Relaxed structures: SnSr on amorphous HfO2

The learned potential PET-MAD made the oxide and the electrode by melting and quenching. DFT then relaxed the atoms toward forces of 0.1 eV/Å.

A periodic stack of oxide and electrode (Hf42O84Sn15Sr14), relaxed in r2SCAN:
155
Lattice="10.5 0 0 0 10.5 0 0 0 24.8063" pbc="T T T"
Hf 0.629 4.017 0.054
O 4.564 9.354 0.136
O 5.209 3.893 0.299
O 7.279 5.779 0.261
O 9.14 7.611 0.295
O 9.258 0.456 0.525
O 7.193 9.232 0.64
Hf 0.981 0.489 0.653
O 2.788 7.385 0.731
Hf 4.123 5.679 0.797
Hf 7.538 3.945 1.029
Hf 0.572 7.227 0.952
Hf 3.597 2.649 1.245
O 5.258 1.203 1.393
Hf 7.456 7.353 1.483
O 1.551 2.862 1.665
O 9.407 3.244 1.756
O 0.66 5.349 1.835
O 2.344 10.048 1.976
O 5.19 7.1 2.062
Hf 3.964 8.878 2.071
O 3.693 4.509 2.341
Hf 8.889 1.288 2.395
O 0.209 0.556 2.642
O 7.149 2.561 2.671
O 0.074 8.234 2.661
O 6.891 5.138 2.82
O 3.833 2.103 3.174
Hf 0.417 3.856 3.285
Hf 5.67 1.273 3.437
O 7.685 0.18 3.549
O 7.454 7.854 3.507
O 5.042 9.769 3.481
O 2.868 8.067 3.632
Hf 1.182 9.628 3.768
Hf 9.395 7.042 4.011
Hf 5.904 6.507 4.124
O 9.373 2.459 4.211
O 9.406 5.042 4.178
Hf 3.455 3.83 4.32
O 1.656 2.655 4.441
O 1.717 5.094 4.399
Hf 7.624 3.854 4.452
O 5.577 3.08 4.7
O 4.172 5.753 4.818
O 2.75 10.499 4.796
O 0.63 7.838 5.035
Hf 2.418 6.871 5.118
Hf 7.329 9.36 5.091
O 0.341 0.22 5.373
O 6.969 5.486 5.425
O 5.837 0.478 5.535
O 5.741 8.127 5.584
O 8.549 7.855 5.717
Hf 4.201 9.576 5.783
Hf 1.996 1.496 6.027
Hf 9.301 1.543 6.051
O 7.609 2.7 6.195
O 3.498 2.971 6.194
O 3.097 8.1 6.525
O 8.388 10.376 6.468
Hf 5.329 2.214 6.662
O 3.757 0.626 7.1
O 0.384 2.214 7.09
Sr 10.241 8.77 7.213
Sr 6.987 6.594 7.612
Sr 0.247 3.418 9.189
Sn 5.466 3.558 9.272
Sr 3.596 0.451 9.592
Sn 9.721 6.605 9.844
Sn 6.744 9.617 9.932
Sn 0.651 9.448 10.331
Sr 2.432 6.766 10.808
Sn 9.073 0.94 10.858
Sn 3.033 3.368 11.318
Sr 6.388 5.666 11.67
Sn 5.036 8.863 12.118
Sr 6.097 1.746 12.358
Sr 8.796 8.507 12.603
Sr 10.195 4.287 12.71
Sr 1.943 0.007 13.426
Sn 3.421 5.34 13.746
Sn 9.222 1.323 14.006
Sn 1.076 7.077 14.096
Sn 7.449 3.868 14.635
Sn 6.299 7.286 14.702
Sn 5.06 10.153 14.878
Sn 1.198 4.463 15.548
Sn 7.767 9.847 15.664
Sr 4.539 3.33 16.208
Sr 9.097 6.614 16.386
Sr 3.442 7.651 16.538
Sr 9.475 2.373 17.466
O 1.879 0.031 17.759
O 3.693 5.235 17.98
O 1.41 7.154 18.062
O 4.076 2.14 18.342
Hf 1.793 5.223 18.369
O 9.041 7.945 18.5
Hf 0.708 9.072 18.582
O 9.818 0.06 18.721
O 7.511 1.523 18.769
O 1.275 3.043 18.842
Hf 7.893 10.013 18.76
O 4.51 7.774 19.041
Hf 2.414 1.348 19.147
O 6.169 4.031 19.242
Hf 5.13 5.83 19.256
O 5.75 10.275 19.286
O 9.341 4.057 19.412
Hf 5.694 1.852 19.542
O 2.238 9.64 20.057
Hf 4.276 9.332 20.245
O 6.901 6.364 20.323
O 0.231 8.267 20.365
O 1.668 5.103 20.468
Hf 8.841 7.503 20.472
Hf 7.761 4.169 20.637
O 7.831 9.127 20.571
O 3.99 1.012 20.692
Hf 0.375 3.49 20.765
O 4.32 5.735 21.046
O 1.521 1.785 21.088
O 6.475 2.57 21.323
O 9.086 5.606 21.526
O 9.117 2.803 21.676
O 4.797 8.486 22.006
Hf 0.858 9.069 22.052
Hf 5.911 6.713 22.183
Hf 2.611 5.273 22.342
Hf 2.977 1.517 22.537
O 3.792 3.467 22.456
O 2.074 7.319 22.511
O 6.767 4.858 22.573
O 9.733 7.912 22.563
O 10.053 0.017 22.689
O 1.081 4.004 22.664
O 2.632 9.978 22.721
Hf 5.685 3.163 23.084
O 7.397 7.603 23.089
O 7.554 0.197 23.221
O 4.936 1.25 23.255
Hf 9.002 1.779 23.376
Hf 8.857 6.029 23.505
O 4.452 6.435 23.641
Hf 3.428 8.324 23.627
Hf 8.788 9.232 23.858
O 0.312 2.062 24.222
O 9.037 4.057 24.209
O 0.291 5.979 24.171
O 7.179 2.337 24.46
Hf 6.066 0.254 24.618
O 2.716 1.428 24.636
O 2.65 4.65 24.62
O 0.82 9.122 24.596

A periodic stack of oxide and electrode (Hf42O84Sn15Sr14), relaxed in r2SCAN:
155
Lattice="10.5 0 0 0 10.5 0 0 0 25.0404" pbc="T T T"
Hf 8.554 9.739 0.051
Hf 5.453 6.894 0.209
O 2.087 0.566 0.572
O 9.914 8.28 0.613
O 4.783 0.388 0.686
O 7.528 1.357 0.767
O 6.931 8.879 0.875
O 1.435 5.668 1.138
O 7.137 5.916 1.073
O 5.311 3.181 1.294
O 1.806 8.412 1.272
O 10.419 2.43 1.383
O 9.437 4.888 1.503
O 4.133 5.656 1.454
O 4.467 8.258 1.549
O 2.63 3.271 1.604
O 9.334 10.359 1.961
Hf 5.785 9.838 2.247
Hf 8.603 1.68 2.372
Hf 0.788 4.032 2.4
Hf 2.873 7.012 2.389
Hf 2.647 1.214 2.527
Hf 0.049 8.76 2.551
Hf 4.377 4.087 2.763
Hf 7.977 5.595 2.897
O 1.36 10.283 3.049
O 6.9 0.827 3.2
O 8.965 7.378 3.213
O 3.988 10.319 3.25
O 8.06 3.542 3.322
O 5.872 5.307 3.381
O 2.476 5.07 3.513
O 1.249 7.397 3.623
O 1.309 2.191 3.75
O 4.08 2.462 3.952
O 10.266 4.693 4.069
O 3.967 7.352 4.124
O 6.194 9.092 4.126
O 9.932 9.403 4.522
O 9.099 1.436 4.61
Hf 0.69 0.466 4.898
Hf 1.088 5.874 5.004
O 7.553 6.198 5.037
Hf 4.135 9.243 5.091
Hf 7.079 0.283 5.151
Hf 5.506 6.313 5.185
Hf 8.793 7.892 5.246
Hf 8.604 3.257 5.279
O 2.356 9.946 5.657
Hf 4.732 2.527 5.819
O 5.178 0.419 5.885
O 6.883 2.357 5.854
O 4.924 4.586 5.938
O 10.268 6.952 6.088
O 7.786 9.309 6.284
O 5.074 7.882 6.38
O 0.676 1.38 6.64
O 9.842 3.889 6.626
O 1.913 5.121 6.63
O 3.261 2.585 7.09
Hf 1.159 3.234 7.164
Sr 1.947 0.132 8.29
Sr 3.854 4.876 8.313
Sr 6.377 8.614 8.354
Sr 0.127 6.398 8.524
Sn 7.311 5.451 9.396
Sn 9.468 9.486 9.499
Sn 3.261 7.949 9.726
Sn 1.09 3.294 9.96
Sn 5.067 6.183 11.12
Sn 9.236 4.394 11.244
Sn 0.899 8.552 11.236
Sr 8.27 7.581 12.276
Sr 10.182 1.173 12.427
Sr 1.999 5.359 12.428
Sr 6.227 3.274 12.602
Sr 3.844 9.405 12.88
Sn 6.989 0.046 13.477
Sn 2.675 2.206 13.655
Sn 5.444 6.226 13.956
Sn 0.786 8.229 14.035
Sn 8.118 2.022 15.208
Sn 3.692 4.285 15.467
Sn 6.031 8.55 15.472
Sn 1.743 0.282 15.654
Sr 4.999 1.219 16.01
Sr 9.059 9.448 16.21
Sr 0.443 3.415 16.51
Sr 6.993 4.943 16.614
Sr 2.961 7.418 16.636
O 0.549 7.871 17.94
O 2.996 9.248 18.414
O 4.679 1.228 18.466
O 2.196 3.895 18.542
Hf 1.049 9.741 18.475
O 9.374 3.309 18.56
O 8.998 5.977 18.685
O 9.418 10.067 18.759
Hf 2.769 2.076 18.896
O 6.668 3.976 18.853
O 7.523 1.167 19.057
O 0.947 1.267 19.107
O 4.061 6.391 19.084
O 6.062 8.679 19.207
Hf 4.488 9.92 19.449
Hf 9.501 1.617 19.544
Hf 6.017 2.328 19.726
Hf 10.366 7.095 19.65
Hf 8.361 4.533 19.873
Hf 2.985 4.969 20.065
Hf 7.728 9.749 20.066
O 4.099 3.05 20.334
O 1.021 8.949 20.435
O 1.325 5.973 20.516
Hf 5.304 7.084 20.483
O 3.057 0.671 20.597
O 8.896 8.147 20.555
O 5.862 0.357 20.832
O 6.885 5.851 20.98
O 9.54 3.078 21.145
O 4.046 8.727 21.171
O 8.713 0.604 21.28
O 9.457 5.726 21.299
O 6.955 3.116 21.4
O 1.899 3.598 21.425
O 4.384 5.552 21.54
O 6.633 8.389 21.686
Hf 2.171 9.694 21.873
Hf 3.089 2.163 22.254
Hf 0.391 4.641 22.267
Hf 8.262 7.193 22.303
Hf 5.898 4.589 22.576
Hf 5.587 9.841 22.643
O 1.404 0.938 22.686
Hf 8.471 2.043 22.728
O 3.776 0.138 23.155
O 4.799 2.817 23.172
O 6.83 0.702 23.429
O 8.592 8.752 23.401
O 1.684 5.617 23.492
O 7.043 6.079 23.577
O 1.863 8.667 23.603
O 9.898 3.47 23.699
O 9.713 6.213 23.779
O 2.221 3.05 23.98
O 7.267 3.451 23.999
O 4.963 8.433 23.998
O 9.536 0.853 24.076
O 4.733 5.316 24.135
Hf 0.78 1.734 24.6
Hf 0.956 7.191 24.718
Hf 8.487 4.97 24.784
Hf 5.819 1.973 24.89
Hf 2.944 4.803 24.902
Hf 3.326 9.338 25.026
